Relaxed surfaces of InP (P63mc)

Miller indices refer to the conventional cell with roughly a = 4.2 Å, c = 6.9 Å. A slab's termination, or an adsorbate's site, needn't be the most stable one. Unless it was free, the lattice is the bulk crystal's, which may come from another functional.

A (11-20) slab with H added as an adsorbate (1 H, 8 In and 8 P atoms, net moment 1 μB), relaxed in r2SCAN with the first 8 atoms held:
17
Lattice="6.8435 0 0 0 7.2221 0 0 0 20.5945" pbc="T T F"
P 5.964 2.296 5.715
P 2.543 4.926 5.715
In 3.61 2.769 6.393
In 0.189 4.453 6.393
In 6.742 1.219 7.891
In 3.32 6.003 7.891
P 2.483 1.208 8.037
P 5.905 6.014 8.037
P 2.454 4.819 10.043
In 3.407 2.447 10.097
P 5.954 2.391 10.078
In 6.705 4.859 10.231
In 3.694 6.214 11.712
P 2.397 1.131 12.066
In 6.585 1.164 12.304
P 5.997 5.861 12.461
H 3.029 1.704 13.194

A (11-20) slab with H added as an adsorbate (1 H, 8 In and 8 P atoms, net moment 1 μB), relaxed in r2SCAN with the first 8 atoms held:
17
Lattice="6.8435 0 0 0 7.2221 0 0 0 20.5945" pbc="T T F"
P 5.964 2.296 5.715
P 2.543 4.926 5.715
In 3.61 2.769 6.393
In 0.189 4.453 6.393
In 6.742 1.219 7.891
In 3.32 6.003 7.891
P 2.483 1.208 8.037
P 5.905 6.014 8.037
P 5.876 2.4 10.041
P 2.532 4.834 10.065
In 6.821 4.774 10.117
In 3.281 2.366 10.23
In 0.26 0.985 11.723
P 5.776 6.106 12.031
In 3.162 6.072 12.259
P 2.577 1.34 12.434
H 2.651 5.141 13.624

A (11-20) slab (8 In and 8 P atoms), relaxed in r2SCAN with the first 8 atoms held:
16
Lattice="6.8435 0 0 0 7.2221 0 0 0 20.5945" pbc="T T F"
P 5.964 2.296 5.715
P 2.543 4.926 5.715
In 3.61 2.769 6.393
In 0.189 4.453 6.393
In 6.742 1.219 7.891
In 3.32 6.003 7.891
P 2.483 1.208 8.037
P 5.905 6.014 8.037
P 5.906 2.399 10.06
P 2.483 4.817 10.057
In 3.321 2.389 10.205
In 6.742 4.828 10.203
In 0.191 0.838 11.703
In 3.611 6.378 11.702
P 2.543 1.312 12.382
P 5.965 5.904 12.381
